Relaxed structures: P-4m2 InGaAs2(100) [zincblende (110)] on I-42m Cu2HgSiTe4(001)

3 cells of InGaAs2(100) on 2 of Cu2HgSiTe4(001), with [001] along [100]; the film is strained by +3.2% and −1.2% in the plane and −1.0% along its normal. The learned potential PET-MAD placed the film on the substrate, for up to three pairs of terminations. DFT then relaxed up to 6 Å on each side of the interface, with the rest of the substrate held and the rest of the film rigid, and the same atoms of each slab alone.

The strained slab of P-4m2 InGaAs2(100) [zincblende (110)] alone (36 As, 18 Ga and 18 In atoms), relaxed in r2SCAN+rVV10:
72
Lattice="6.1213 0 0 0 12.2426 0 0 0 36" pbc="T T F"
As 0.451 2.352 6.526
As 0.45 6.433 6.525
As 0.45 10.514 6.526
In 1.881 0.312 7.177
In 1.881 4.393 7.177
In 1.88 8.474 7.177
As 3.958 0.316 8.733
Ga 5.374 2.356 8.686
As 3.958 4.396 8.733
Ga 5.374 6.436 8.686
As 3.957 8.476 8.733
Ga 5.373 10.517 8.687
In 2.295 0.32 10.81
As 0.626 2.361 10.785
In 2.295 4.401 10.809
As 0.626 6.442 10.785
In 2.294 8.482 10.81
As 0.625 10.523 10.785
As 3.951 0.315 12.837
Ga 5.363 2.357 12.838
As 3.951 4.396 12.837
Ga 5.363 6.437 12.838
As 3.951 8.477 12.837
Ga 5.363 10.518 12.838
In 2.302 0.337 14.882
As 0.651 2.375 14.882
In 2.302 4.418 14.882
As 0.651 6.456 14.882
In 2.302 8.499 14.882
As 0.651 10.537 14.882
As 3.951 0.315 16.926
Ga 5.363 2.357 16.926
As 3.951 4.396 16.926
Ga 5.363 6.437 16.926
As 3.951 8.477 16.926
Ga 5.363 10.518 16.926
In 2.302 0.337 18.971
As 0.651 2.375 18.97
In 2.302 4.418 18.971
As 0.651 6.456 18.97
In 2.302 8.499 18.971
As 0.651 10.537 18.97
As 3.951 0.315 21.015
Ga 5.363 2.357 21.015
As 3.951 4.396 21.015
Ga 5.363 6.437 21.015
As 3.951 8.477 21.015
Ga 5.363 10.518 21.015
In 2.302 0.337 23.059
As 0.651 2.375 23.059
In 2.302 4.418 23.059
As 0.651 6.456 23.059
In 2.302 8.499 23.059
As 0.651 10.537 23.059
As 3.92 0.331 25.137
Ga 5.344 2.371 25.073
As 3.92 4.411 25.137
Ga 5.344 6.452 25.073
As 3.92 8.492 25.137
Ga 5.344 10.533 25.073
As 0.672 2.374 27.097
As 0.672 6.455 27.097
As 0.672 10.536 27.097
In 2.33 0.334 27.285
In 2.33 4.414 27.285
In 2.33 8.495 27.285
Ga 4.97 2.378 28.711
Ga 4.97 6.459 28.711
Ga 4.97 10.539 28.711
As 3.848 0.339 29.475
As 3.848 4.419 29.475
As 3.848 8.5 29.475

The interface (36 As, 16 Cu, 18 Ga, 8 Hg, 18 In, 8 Si and 32 Te atoms), relaxed in r2SCAN+rVV10:
136
Lattice="6.1213 0 0 0 12.2426 0 0 0 60.48" pbc="T T F"
Cu 3.059 0.046 6.869
Te 4.968 1.529 6.897
Te 1.196 4.625 6.897
Cu 3.059 6.167 6.869
Te 4.968 7.65 6.897
Te 1.196 10.746 6.897
Hg 3.053 3.045 8.395
Hg 3.053 9.167 8.395
Si 6.12 6.12 8.56
Si 6.12 12.241 8.56
Te 1.426 1.411 10.121
Te 4.687 4.706 10.113
Te 1.426 7.532 10.121
Te 4.687 10.828 10.113
Cu 3.061 0 11.466
Cu 0 3.061 11.466
Cu 3.061 6.121 11.466
Cu 0 9.182 11.466
Te 4.463 1.659 12.816
Te 1.659 4.463 12.816
Te 4.463 7.78 12.816
Te 1.659 10.584 12.816
Hg 0 0 14.414
Si 3.061 3.061 14.414
Hg 0 6.121 14.414
Si 3.061 9.182 14.414
Te 1.659 1.659 16.012
Te 4.463 4.463 16.012
Te 1.659 7.78 16.012
Te 4.463 10.584 16.012
Cu 3.061 0 17.363
Cu 0 3.061 17.363
Cu 3.061 6.121 17.363
Cu 0 9.182 17.363
Te 4.719 1.402 18.713
Te 1.402 4.719 18.713
Te 4.719 7.523 18.713
Te 1.402 10.84 18.713
Si 0 0 20.311
Hg 3.061 3.061 20.311
Si 0 6.121 20.311
Hg 3.061 9.182 20.311
Te 1.402 1.402 21.909
Te 4.719 4.719 21.909
Te 1.402 7.523 21.909
Te 4.719 10.84 21.909
Cu 3.061 0 23.259
Cu 0 3.061 23.259
Cu 3.061 6.121 23.259
Cu 0 9.182 23.259
Te 4.499 1.634 24.629
Te 1.617 4.478 24.585
Te 4.51 7.759 24.599
Te 1.63 10.606 24.634
Si 3.038 3.063 26.136
Si 3.084 9.173 26.151
Hg 6.075 6.057 26.31
Hg 6.074 12.19 26.362
Te 1.84 7.647 27.735
Te 1.776 1.627 27.824
Te 4.184 4.566 27.811
Te 4.282 10.606 27.901
Cu 0.108 3.361 28.47
Cu 6.009 8.955 28.555
As 0.301 0.11 30.645
As 0.467 4.187 30.703
As 0.265 8.315 30.81
Ga 1.56 2.093 31.352
Ga 1.524 6.284 31.373
Ga 1.455 10.364 31.421
In 4.942 4.209 32.808
In 4.965 0.1 32.864
As 3.325 2.142 33.028
In 4.869 8.301 32.965
As 3.275 6.234 33.055
As 3.25 10.353 33.059
As 0.412 0.13 35.006
Ga 1.844 2.168 35.048
As 0.392 4.19 34.974
As 0.417 8.283 35.024
Ga 1.812 6.221 35.072
Ga 1.816 10.336 35.081
In 4.904 0.126 37.078
As 3.253 2.164 37.078
In 4.904 4.207 37.078
As 3.253 6.245 37.078
In 4.904 8.287 37.078
As 3.253 10.325 37.078
As 0.432 0.104 39.122
Ga 1.844 2.146 39.123
As 0.432 4.185 39.122
Ga 1.844 6.226 39.123
As 0.432 8.266 39.122
Ga 1.844 10.307 39.123
In 4.904 0.126 41.167
As 3.253 2.164 41.167
In 4.904 4.207 41.167
As 3.253 6.245 41.167
In 4.904 8.287 41.167
As 3.253 10.325 41.167
As 0.432 0.104 43.211
Ga 1.844 2.146 43.212
As 0.432 4.185 43.211
Ga 1.844 6.226 43.212
As 0.432 8.266 43.211
Ga 1.844 10.307 43.212
In 4.904 0.126 45.256
As 3.253 2.164 45.255
In 4.904 4.207 45.256
As 3.253 6.245 45.255
In 4.904 8.287 45.256
As 3.253 10.325 45.255
As 0.432 0.104 47.3
Ga 1.844 2.146 47.3
As 0.432 4.185 47.3
Ga 1.844 6.226 47.3
As 0.432 8.266 47.3
Ga 1.844 10.307 47.3
In 4.895 0.105 49.326
In 4.895 4.186 49.326
In 4.895 8.267 49.326
As 3.228 2.146 49.353
As 3.228 6.226 49.353
As 3.228 10.307 49.353
As 0.438 0.109 51.403
Ga 1.853 2.149 51.449
As 0.438 4.19 51.403
Ga 1.853 6.23 51.449
As 0.438 8.271 51.403
Ga 1.853 10.311 51.449
In 4.48 0.113 52.958
In 4.48 4.194 52.958
In 4.48 8.275 52.958
As 3.05 2.155 53.611
As 3.05 6.235 53.611
As 3.05 10.316 53.611

The strained slab of P-4m2 InGaAs2(100) [zincblende (110)] alone (36 As, 18 Ga and 18 In atoms), relaxed in r2SCAN+rVV10:
72
Lattice="6.1213 0 0 0 12.2426 0 0 0 36" pbc="T T F"
As 0.312 0.121 6.531
As 0.311 4.201 6.53
As 0.311 8.282 6.531
Ga 1.423 2.161 7.31
Ga 1.423 6.241 7.31
Ga 1.423 10.322 7.31
In 4.916 0.122 8.719
In 4.916 4.203 8.719
In 4.916 8.284 8.72
As 3.265 2.163 8.906
As 3.266 6.244 8.906
As 3.266 10.324 8.906
As 0.39 0.122 10.859
Ga 1.812 2.163 10.93
As 0.39 4.203 10.859
Ga 1.812 6.243 10.93
As 0.39 8.284 10.859
Ga 1.812 10.324 10.93
In 4.889 0.128 12.941
As 3.238 2.166 12.94
In 4.889 4.209 12.941
As 3.238 6.247 12.94
In 4.889 8.29 12.941
As 3.238 10.328 12.94
As 0.417 0.106 14.984
Ga 1.829 2.148 14.985
As 0.417 4.187 14.984
Ga 1.829 6.229 14.985
As 0.417 8.268 14.984
Ga 1.829 10.309 14.985
In 4.889 0.128 17.029
As 3.238 2.166 17.029
In 4.889 4.209 17.029
As 3.238 6.247 17.029
In 4.889 8.29 17.029
As 3.238 10.328 17.029
As 0.417 0.106 19.073
Ga 1.829 2.148 19.074
As 0.417 4.187 19.073
Ga 1.829 6.229 19.074
As 0.417 8.268 19.073
Ga 1.829 10.309 19.074
In 4.889 0.128 21.118
As 3.238 2.166 21.118
In 4.889 4.209 21.118
As 3.238 6.247 21.118
In 4.889 8.29 21.118
As 3.238 10.328 21.118
As 0.417 0.106 23.162
Ga 1.829 2.148 23.163
As 0.417 4.187 23.162
Ga 1.829 6.229 23.163
As 0.417 8.268 23.162
Ga 1.829 10.309 23.163
In 4.88 0.108 25.189
As 3.213 2.148 25.215
In 4.88 4.189 25.189
As 3.213 6.229 25.215
In 4.88 8.269 25.189
As 3.213 10.31 25.215
As 0.423 0.111 27.265
Ga 1.838 2.151 27.312
As 0.423 4.192 27.265
Ga 1.838 6.232 27.312
As 0.423 8.273 27.265
Ga 1.838 10.313 27.312
In 4.465 0.115 28.821
In 4.465 4.196 28.821
In 4.465 8.277 28.821
As 3.035 2.157 29.473
As 3.035 6.238 29.473
As 3.035 10.318 29.473
